Relaxed structures from a DFT study of these cases:
- a 2-atom Ti cluster on TiN(111), with a full layer of O in the places of the next N
- a single Ti adatom on TiN(111), with a full layer of O in the places of the next N
- a 3-atom Ti cluster on TiN(111), with a full layer of O in the places of the next N
- a 4-atom Ti cluster on TiN(111), with a full layer of O in the places of the next N
- a 5-atom Ti cluster on TiN(111), with a full layer of O in the places of the next N
- a 6-atom Ti cluster on TiN(111), with a full layer of O in the places of the next N

They can include metastable forms and reference structures, such as a clean host or a free molecule. Learned potentials proposed many of the starting structures, and made any amorphous part.

A slab (N36O24Ti54, net moment 5.8 μB), relaxed in r2SCAN+rVV10 with the first 48 atoms held:
114
Lattice="10.3475 0 0 -5.1737 8.9612 0 0 0 27.7" pbc="T T F"
O 1.725 0 2
O 6.898 0 2
O -0.862 1.494 2
O 4.311 1.494 2
O 1.725 2.987 2
O 6.898 2.987 2
O -0.862 4.481 2
O 4.311 4.481 2
O -3.449 5.974 2
O 1.725 5.974 2
O -0.862 7.468 2
O 4.311 7.468 2
Ti 3.449 0 2.95
Ti 8.623 0 2.95
Ti 0.862 1.494 2.95
Ti 6.036 1.494 2.95
Ti -1.725 2.987 2.95
Ti 3.449 2.987 2.95
Ti 0.862 4.481 2.95
Ti 6.036 4.481 2.95
Ti -1.725 5.974 2.95
Ti 3.449 5.974 2.95
Ti -4.312 7.468 2.95
Ti 0.862 7.468 2.95
N 0 0 4.17
N 5.174 0 4.17
N 2.587 1.494 4.17
N 7.761 1.494 4.17
N 0 2.987 4.17
N 5.174 2.987 4.17
N -2.587 4.481 4.17
N 2.587 4.481 4.17
N 0 5.974 4.17
N 5.174 5.974 4.17
N -2.587 7.468 4.17
N 2.587 7.468 4.17
Ti 1.725 0 5.389
Ti 6.898 0 5.389
Ti -0.862 1.494 5.389
Ti 4.311 1.494 5.389
Ti 1.725 2.987 5.389
Ti 6.898 2.987 5.389
Ti -0.862 4.481 5.389
Ti 4.311 4.481 5.389
Ti -3.449 5.974 5.389
Ti 1.725 5.974 5.389
Ti -0.862 7.468 5.389
Ti 4.311 7.468 5.389
N 8.619 0.004 6.614
N 0.855 1.505 6.617
N 6.035 1.492 6.613
N 3.447 2.993 6.614
N 8.622 2.98 6.609
N 0.869 4.478 6.609
N 6.032 4.472 6.618
N -1.725 5.975 6.621
N 3.451 5.974 6.613
N 0.871 7.467 6.618
N 6.036 7.465 6.62
N -1.723 8.96 6.62
Ti 0.001 0 7.806
Ti 2.585 1.493 7.807
Ti 7.753 1.497 7.846
Ti 2.586 4.489 7.845
Ti 7.759 4.471 7.824
Ti 0.008 5.97 7.824
Ti 5.182 5.964 7.829
Ti -2.59 7.472 7.826
Ti 0.003 8.948 7.829
Ti -0.023 3.025 7.861
Ti 5.162 2.968 7.857
Ti 2.608 7.468 7.857
N 1.719 0.008 9.048
N 6.914 0.003 9.048
N 4.309 1.49 9.048
N 4.299 4.468 9.048
N 4.314 7.468 9.048
N -0.865 1.514 9.057
N 1.707 2.999 9.058
N 6.898 2.985 9.074
N -0.853 4.463 9.052
N 1.725 5.974 9.075
N 6.882 5.953 9.062
N -0.837 7.471 9.063
Ti -1.684 5.903 10.13
Ti 3.478 0.055 10.218
Ti 8.625 0.052 10.239
Ti 0.835 1.539 10.246
Ti 6.077 1.469 10.248
Ti 3.402 3.01 10.24
Ti 3.449 5.926 10.248
Ti 5.973 7.468 10.217
Ti 8.604 3.009 10.326
Ti 5.979 4.407 10.262
Ti 0.852 4.507 10.326
Ti 0.952 7.479 10.264
O 7.756 1.502 11.276
O -0.021 3.023 11.255
O 2.58 4.489 11.276
O -2.545 7.395 11.311
O 5.112 2.877 11.43
O 7.712 4.546 11.399
O -0.036 6.051 11.399
O 2.712 7.466 11.43
O -0.042 0.128 11.487
O 2.495 1.599 11.49
O 5.176 5.849 11.496
O 0.104 8.894 11.497
Ti 4.213 1.325 12.457
Ti 4.507 7.468 12.458
Ti -3.401 8.881 12.457
Ti -3.37 6.054 12.608
Ti -0.981 7.438 12.617
Ti -2.799 7.776 14.553

A slab (N36O24Ti54, net moment 5.9 μB), relaxed in r2SCAN+rVV10 with the first 48 atoms held:
114
Lattice="10.3475 0 0 -5.1737 8.9612 0 0 0 27.7" pbc="T T F"
O 1.725 0 2
O 6.898 0 2
O -0.862 1.494 2
O 4.311 1.494 2
O 1.725 2.987 2
O 6.898 2.987 2
O -0.862 4.481 2
O 4.311 4.481 2
O -3.449 5.974 2
O 1.725 5.974 2
O -0.862 7.468 2
O 4.311 7.468 2
Ti 3.449 0 2.95
Ti 8.623 0 2.95
Ti 0.862 1.494 2.95
Ti 6.036 1.494 2.95
Ti -1.725 2.987 2.95
Ti 3.449 2.987 2.95
Ti 0.862 4.481 2.95
Ti 6.036 4.481 2.95
Ti -1.725 5.974 2.95
Ti 3.449 5.974 2.95
Ti -4.312 7.468 2.95
Ti 0.862 7.468 2.95
N 0 0 4.17
N 5.174 0 4.17
N 2.587 1.494 4.17
N 7.761 1.494 4.17
N 0 2.987 4.17
N 5.174 2.987 4.17
N -2.587 4.481 4.17
N 2.587 4.481 4.17
N 0 5.974 4.17
N 5.174 5.974 4.17
N -2.587 7.468 4.17
N 2.587 7.468 4.17
Ti 1.725 0 5.389
Ti 6.898 0 5.389
Ti -0.862 1.494 5.389
Ti 4.311 1.494 5.389
Ti 1.725 2.987 5.389
Ti 6.898 2.987 5.389
Ti -0.862 4.481 5.389
Ti 4.311 4.481 5.389
Ti -3.449 5.974 5.389
Ti 1.725 5.974 5.389
Ti -0.862 7.468 5.389
Ti 4.311 7.468 5.389
N 0.864 1.493 6.613
N 6.035 1.494 6.621
N -1.716 2.987 6.619
N 3.45 2.984 6.62
N 0.859 4.485 6.614
N 6.038 4.479 6.62
N -1.725 5.973 6.613
N 3.442 5.986 6.617
N -4.314 7.473 6.614
N 0.861 7.461 6.609
N -1.728 8.953 6.618
N 3.456 8.959 6.609
Ti 0 0.009 7.847
Ti 2.595 1.483 7.83
Ti 7.769 1.491 7.824
Ti 5.172 2.991 7.826
Ti 2.59 4.481 7.807
Ti 7.765 4.468 7.829
Ti -0.007 5.978 7.846
Ti 5.173 5.973 7.806
Ti -0.002 8.951 7.825
Ti 0.022 2.988 7.859
Ti -2.599 7.448 7.858
Ti 2.565 7.506 7.861
N 1.729 2.987 9.049
N -0.845 4.485 9.049
N 4.307 4.489 9.05
N 6.896 5.971 9.049
N -3.461 8.948 9.049
N -0.861 1.493 9.074
N 4.295 1.473 9.063
N 6.925 2.991 9.063
N 1.723 5.995 9.057
N -0.863 7.466 9.074
N 4.294 7.48 9.058
N 1.734 8.945 9.051
Ti 6.077 1.423 10.131
Ti 0.862 1.445 10.248
Ti 3.386 2.987 10.217
Ti 0.867 4.533 10.241
Ti 6.065 4.533 10.215
Ti -1.681 5.951 10.247
Ti 3.422 6.022 10.245
Ti 5.989 7.491 10.24
Ti 8.613 0.029 10.325
Ti -1.632 2.997 10.262
Ti 0.844 7.491 10.324
Ti -1.779 8.889 10.262
O 10.342 0.008 11.277
O 5.214 2.915 11.315
O -0.003 5.983 11.276
O 2.566 7.504 11.255
O 5.125 0.068 11.4
O 7.726 1.57 11.399
O 0.127 2.985 11.431
O -2.65 7.354 11.43
O 2.591 1.37 11.497
O -2.483 4.417 11.494
O 2.546 4.611 11.49
O 5.083 6.075 11.489
Ti 1.921 2.989 12.462
Ti 4.357 4.403 12.463
Ti 6.795 5.803 12.469
Ti 4.389 1.576 12.612
Ti 6.787 2.966 12.612
Ti 4.977 3.335 14.551

A slab (N36O24Ti54, net moment 1.3 μB), relaxed in RPBE with the first 48 atoms held:
114
Lattice="10.3475 0 0 -5.1737 8.9612 0 0 0 27.7" pbc="T T F"
O 1.725 0 2
O 6.898 0 2
O -0.862 1.494 2
O 4.311 1.494 2
O 1.725 2.987 2
O 6.898 2.987 2
O -0.862 4.481 2
O 4.311 4.481 2
O -3.449 5.974 2
O 1.725 5.974 2
O -0.862 7.468 2
O 4.311 7.468 2
Ti 3.449 0 2.95
Ti 8.623 0 2.95
Ti 0.862 1.494 2.95
Ti 6.036 1.494 2.95
Ti -1.725 2.987 2.95
Ti 3.449 2.987 2.95
Ti 0.862 4.481 2.95
Ti 6.036 4.481 2.95
Ti -1.725 5.974 2.95
Ti 3.449 5.974 2.95
Ti -4.312 7.468 2.95
Ti 0.862 7.468 2.95
N 0 0 4.17
N 5.174 0 4.17
N 2.587 1.494 4.17
N 7.761 1.494 4.17
N 0 2.987 4.17
N 5.174 2.987 4.17
N -2.587 4.481 4.17
N 2.587 4.481 4.17
N 0 5.974 4.17
N 5.174 5.974 4.17
N -2.587 7.468 4.17
N 2.587 7.468 4.17
Ti 1.725 0 5.389
Ti 6.898 0 5.389
Ti -0.862 1.494 5.389
Ti 4.311 1.494 5.389
Ti 1.725 2.987 5.389
Ti 6.898 2.987 5.389
Ti -0.862 4.481 5.389
Ti 4.311 4.481 5.389
Ti -3.449 5.974 5.389
Ti 1.725 5.974 5.389
Ti -0.862 7.468 5.389
Ti 4.311 7.468 5.389
N 0.859 1.489 6.647
N 6.032 1.498 6.647
N 3.455 2.988 6.647
N 6.034 4.475 6.647
N -4.313 7.473 6.647
N 3.455 8.96 6.647
N 3.444 0.01 6.653
N 8.617 2.978 6.653
N 0.86 4.486 6.659
N -1.719 5.974 6.659
N 3.46 5.974 6.653
N 0.86 7.463 6.659
Ti 0 0 7.899
Ti 5.17 0 7.868
Ti 2.568 1.526 7.902
Ti 7.742 1.462 7.902
Ti -0.004 2.987 7.869
Ti 5.174 2.987 7.899
Ti -2.585 4.477 7.868
Ti 2.589 4.484 7.869
Ti 0 5.974 7.893
Ti 5.211 5.974 7.902
Ti -2.585 7.471 7.869
Ti 2.589 7.465 7.868
N 1.735 0.013 9.129
N 4.295 1.491 9.129
N 9.468 1.496 9.129
N 1.721 2.994 9.105
N 6.909 2.974 9.129
N 4.317 4.497 9.129
N -3.442 5.974 9.104
N 4.317 7.452 9.129
N 1.721 8.955 9.104
N -0.874 4.461 9.155
N 1.747 5.974 9.155
N -0.874 7.488 9.156
Ti 0.829 1.482 10.328
Ti 6.003 1.505 10.328
Ti 3.476 3.01 10.328
Ti 0.9 4.415 10.305
Ti 6.043 4.446 10.327
Ti -1.801 5.974 10.305
Ti -4.305 7.502 10.327
Ti 0.9 7.534 10.305
Ti 3.476 8.938 10.327
Ti 3.414 0.06 10.379
Ti 8.588 2.927 10.379
Ti 3.519 5.974 10.379
O 0 0 11.382
O 5.174 2.987 11.382
O 0 5.974 11.479
O 7.735 1.45 11.58
O 2.561 1.538 11.58
O 5.225 5.974 11.581
O 5.069 0.051 11.7
O -0.105 2.937 11.7
O 7.77 4.365 11.7
O 2.683 4.546 11.701
O 2.683 7.402 11.7
O -2.578 7.584 11.7
Ti 1.677 3.07 12.464
Ti -3.354 5.974 12.464
Ti 1.677 8.879 12.464
Ti -0.771 4.638 12.847
Ti 1.543 5.974 12.847
Ti -0.771 7.31 12.847

A slab (N36O24Ti54), relaxed in PBEsol with the first 48 atoms held:
114
Lattice="10.3475 0 0 -5.1737 8.9612 0 0 0 27.7" pbc="T T F"
O 1.725 0 2
O 6.898 0 2
O -0.862 1.494 2
O 4.311 1.494 2
O 1.725 2.987 2
O 6.898 2.987 2
O -0.862 4.481 2
O 4.311 4.481 2
O -3.449 5.974 2
O 1.725 5.974 2
O -0.862 7.468 2
O 4.311 7.468 2
Ti 3.449 0 2.95
Ti 8.623 0 2.95
Ti 0.862 1.494 2.95
Ti 6.036 1.494 2.95
Ti -1.725 2.987 2.95
Ti 3.449 2.987 2.95
Ti 0.862 4.481 2.95
Ti 6.036 4.481 2.95
Ti -1.725 5.974 2.95
Ti 3.449 5.974 2.95
Ti -4.312 7.468 2.95
Ti 0.862 7.468 2.95
N 0 0 4.17
N 5.174 0 4.17
N 2.587 1.494 4.17
N 7.761 1.494 4.17
N 0 2.987 4.17
N 5.174 2.987 4.17
N -2.587 4.481 4.17
N 2.587 4.481 4.17
N 0 5.974 4.17
N 5.174 5.974 4.17
N -2.587 7.468 4.17
N 2.587 7.468 4.17
Ti 1.725 0 5.389
Ti 6.898 0 5.389
Ti -0.862 1.494 5.389
Ti 4.311 1.494 5.389
Ti 1.725 2.987 5.389
Ti 6.898 2.987 5.389
Ti -0.862 4.481 5.389
Ti 4.311 4.481 5.389
Ti -3.449 5.974 5.389
Ti 1.725 5.974 5.389
Ti -0.862 7.468 5.389
Ti 4.311 7.468 5.389
N 3.445 0.008 6.606
N 8.629 0.001 6.598
N 0.86 1.488 6.598
N 6.033 1.499 6.598
N 3.456 2.987 6.598
N 8.618 2.979 6.606
N 0.859 4.486 6.611
N 6.032 4.476 6.598
N -1.718 5.974 6.611
N 3.459 5.974 6.606
N -4.315 7.473 6.598
N 0.859 7.462 6.611
Ti 0 0 7.81
Ti 5.17 0.005 7.788
Ti 2.572 1.519 7.817
Ti 7.746 1.468 7.817
Ti -0.003 2.983 7.788
Ti 5.174 2.987 7.81
Ti 2.593 4.481 7.788
Ti 7.759 4.476 7.788
Ti 0 5.974 7.801
Ti 5.203 5.974 7.817
Ti -2.589 7.473 7.788
Ti 2.592 7.467 7.788
N 1.731 0.018 9.017
N 4.292 1.497 9.017
N 9.466 1.49 9.017
N 1.722 2.992 8.987
N 6.905 2.969 9.017
N -0.877 4.455 9.037
N 4.324 4.496 9.017
N -3.444 5.974 8.987
N 1.755 5.974 9.037
N -0.877 7.494 9.037
N 4.324 7.453 9.017
N 1.722 8.957 8.987
Ti 3.411 0.067 10.237
Ti 0.821 1.486 10.192
Ti 5.995 1.502 10.192
Ti 8.584 2.92 10.237
Ti 3.477 3.019 10.192
Ti 0.895 4.424 10.169
Ti 6.05 4.441 10.192
Ti -1.79 5.974 10.169
Ti 3.526 5.974 10.237
Ti -4.298 7.508 10.192
Ti 0.895 7.525 10.169
Ti 3.477 8.93 10.192
O 0 0 11.209
O 5.174 2.987 11.209
O 0 5.974 11.247
O 7.729 1.44 11.381
O 2.556 1.548 11.381
O 5.236 5.974 11.381
O 5.067 0.075 11.51
O -0.107 2.912 11.51
O 7.749 4.351 11.51
O 2.705 4.536 11.51
O 2.705 7.413 11.51
O -2.599 7.598 11.51
Ti 1.675 3.074 12.245
Ti -3.349 5.974 12.246
Ti 1.675 8.875 12.246
Ti -0.782 4.62 12.492
Ti 1.564 5.974 12.493
Ti -0.782 7.329 12.492

A slab (N36O24Ti54, net moment 2.5 μB), relaxed in RPBE with the first 48 atoms held:
114
Lattice="10.3475 0 0 -5.1737 8.9612 0 0 0 27.7" pbc="T T F"
O 1.725 0 2
O 6.898 0 2
O -0.862 1.494 2
O 4.311 1.494 2
O 1.725 2.987 2
O 6.898 2.987 2
O -0.862 4.481 2
O 4.311 4.481 2
O -3.449 5.974 2
O 1.725 5.974 2
O -0.862 7.468 2
O 4.311 7.468 2
Ti 3.449 0 2.95
Ti 8.623 0 2.95
Ti 0.862 1.494 2.95
Ti 6.036 1.494 2.95
Ti -1.725 2.987 2.95
Ti 3.449 2.987 2.95
Ti 0.862 4.481 2.95
Ti 6.036 4.481 2.95
Ti -1.725 5.974 2.95
Ti 3.449 5.974 2.95
Ti -4.312 7.468 2.95
Ti 0.862 7.468 2.95
N 0 0 4.17
N 5.174 0 4.17
N 2.587 1.494 4.17
N 7.761 1.494 4.17
N 0 2.987 4.17
N 5.174 2.987 4.17
N -2.587 4.481 4.17
N 2.587 4.481 4.17
N 0 5.974 4.17
N 5.174 5.974 4.17
N -2.587 7.468 4.17
N 2.587 7.468 4.17
Ti 1.725 0 5.389
Ti 6.898 0 5.389
Ti -0.862 1.494 5.389
Ti 4.311 1.494 5.389
Ti 1.725 2.987 5.389
Ti 6.898 2.987 5.389
Ti -0.862 4.481 5.389
Ti 4.311 4.481 5.389
Ti -3.449 5.974 5.389
Ti 1.725 5.974 5.389
Ti -0.862 7.468 5.389
Ti 4.311 7.468 5.389
N 0.864 1.495 6.645
N -1.718 2.986 6.649
N 0.857 4.484 6.647
N -1.726 5.973 6.645
N 3.443 5.986 6.649
N -4.311 7.474 6.646
N 0.861 7.459 6.642
N -1.727 8.955 6.65
N 3.457 8.958 6.642
N 6.035 1.494 6.651
N 3.452 2.987 6.651
N 6.035 4.478 6.651
Ti 2.582 4.484 7.848
Ti 5.173 5.98 7.848
Ti 0.002 0.009 7.886
Ti 2.598 1.486 7.874
Ti 7.767 1.487 7.871
Ti 0.016 2.985 7.905
Ti 5.177 2.981 7.873
Ti 7.761 4.467 7.874
Ti -0.008 5.977 7.886
Ti -2.593 7.452 7.905
Ti 2.566 7.504 7.913
Ti 0.003 8.953 7.871
N -0.854 1.5 9.143
N 4.292 1.477 9.143
N 1.731 2.987 9.107
N 6.923 2.996 9.143
N -0.839 4.485 9.116
N 4.309 4.485 9.13
N 1.731 5.99 9.134
N 6.895 5.969 9.106
N -0.873 7.463 9.143
N 4.295 7.47 9.134
N -3.464 8.944 9.116
N 1.735 8.944 9.115
Ti 6.077 1.423 10.211
Ti 0.874 1.449 10.344
Ti 3.368 2.985 10.336
Ti 0.879 4.525 10.33
Ti 6.078 4.55 10.336
Ti -1.692 5.942 10.344
Ti 5.989 7.475 10.33
Ti 8.616 0.025 10.404
Ti -1.655 3.012 10.356
Ti 3.433 6.001 10.366
Ti 0.844 7.487 10.404
Ti -1.782 8.913 10.356
O 10.34 0.009 11.386
O 5.214 2.917 11.442
O -0.005 5.985 11.386
O 2.566 7.504 11.367
O 5.154 0.04 11.543
O 7.736 1.531 11.543
O 0.083 2.986 11.58
O -2.627 7.395 11.581
O 2.563 1.331 11.738
O -2.435 4.419 11.738
O 2.531 4.637 11.689
O 5.067 6.1 11.689
Ti 1.849 2.984 12.506
Ti 6.839 5.864 12.506
Ti 4.364 4.388 12.625
Ti 4.405 1.528 12.688
Ti 6.821 2.923 12.689
Ti 5.054 3.192 14.738

A slab (N36O24Ti54, net moment 2.1 μB), relaxed in PBEsol with the first 48 atoms held:
114
Lattice="10.3475 0 0 -5.1737 8.9612 0 0 0 27.7" pbc="T T F"
O 1.725 0 2
O 6.898 0 2
O -0.862 1.494 2
O 4.311 1.494 2
O 1.725 2.987 2
O 6.898 2.987 2
O -0.862 4.481 2
O 4.311 4.481 2
O -3.449 5.974 2
O 1.725 5.974 2
O -0.862 7.468 2
O 4.311 7.468 2
Ti 3.449 0 2.95
Ti 8.623 0 2.95
Ti 0.862 1.494 2.95
Ti 6.036 1.494 2.95
Ti -1.725 2.987 2.95
Ti 3.449 2.987 2.95
Ti 0.862 4.481 2.95
Ti 6.036 4.481 2.95
Ti -1.725 5.974 2.95
Ti 3.449 5.974 2.95
Ti -4.312 7.468 2.95
Ti 0.862 7.468 2.95
N 0 0 4.17
N 5.174 0 4.17
N 2.587 1.494 4.17
N 7.761 1.494 4.17
N 0 2.987 4.17
N 5.174 2.987 4.17
N -2.587 4.481 4.17
N 2.587 4.481 4.17
N 0 5.974 4.17
N 5.174 5.974 4.17
N -2.587 7.468 4.17
N 2.587 7.468 4.17
Ti 1.725 0 5.389
Ti 6.898 0 5.389
Ti -0.862 1.494 5.389
Ti 4.311 1.494 5.389
Ti 1.725 2.987 5.389
Ti 6.898 2.987 5.389
Ti -0.862 4.481 5.389
Ti 4.311 4.481 5.389
Ti -3.449 5.974 5.389
Ti 1.725 5.974 5.389
Ti -0.862 7.468 5.389
Ti 4.311 7.468 5.389
N 0.862 1.495 6.598
N 6.034 1.497 6.605
N -1.719 2.985 6.605
N 3.451 2.986 6.607
N 0.856 4.483 6.6
N 6.036 4.478 6.607
N -1.725 5.975 6.598
N 3.443 5.985 6.604
N -4.311 7.474 6.6
N 0.862 7.46 6.596
N -1.726 8.956 6.605
N 3.457 8.958 6.596
Ti -0.001 0.008 7.804
Ti 2.59 1.483 7.797
Ti 7.767 1.486 7.797
Ti 0.014 2.984 7.826
Ti 5.175 2.985 7.791
Ti -2.579 4.473 7.797
Ti 2.582 4.485 7.773
Ti -0.006 5.979 7.804
Ti 5.173 5.981 7.773
Ti -2.591 7.454 7.826
Ti 2.569 7.498 7.827
Ti 0.004 8.953 7.797
N -0.85 1.5 9.038
N 4.292 1.467 9.026
N 1.724 2.988 8.995
N 6.931 2.991 9.026
N -0.836 4.486 9.009
N 4.307 4.489 9.016
N -3.45 5.974 8.995
N 1.727 5.995 9.022
N -0.874 7.46 9.038
N 4.292 7.476 9.023
N -3.467 8.942 9.009
N 1.736 8.942 9.006
Ti 6.076 1.424 10.095
Ti 0.88 1.444 10.216
Ti -1.649 3.014 10.223
Ti 3.374 2.975 10.181
Ti 0.876 4.532 10.193
Ti 6.084 4.54 10.181
Ti -1.691 5.934 10.216
Ti 3.427 6.012 10.224
Ti 5.985 7.481 10.193
Ti -1.786 8.909 10.223
Ti 8.608 0.03 10.264
Ti 0.844 7.496 10.264
O 10.341 0.006 11.217
O 5.205 2.934 11.227
O -0.002 5.982 11.217
O 2.569 7.499 11.2
O 5.153 0.033 11.372
O 7.743 1.529 11.372
O 0.099 2.988 11.392
O -2.637 7.382 11.391
O 2.555 1.334 11.541
O -2.433 4.429 11.541
O 2.536 4.628 11.484
O 5.071 6.092 11.484
Ti 1.868 2.993 12.294
Ti 6.821 5.854 12.294
Ti 4.38 1.548 12.405
Ti 6.817 2.956 12.405
Ti 4.364 4.389 12.357
Ti 5.027 3.233 14.417
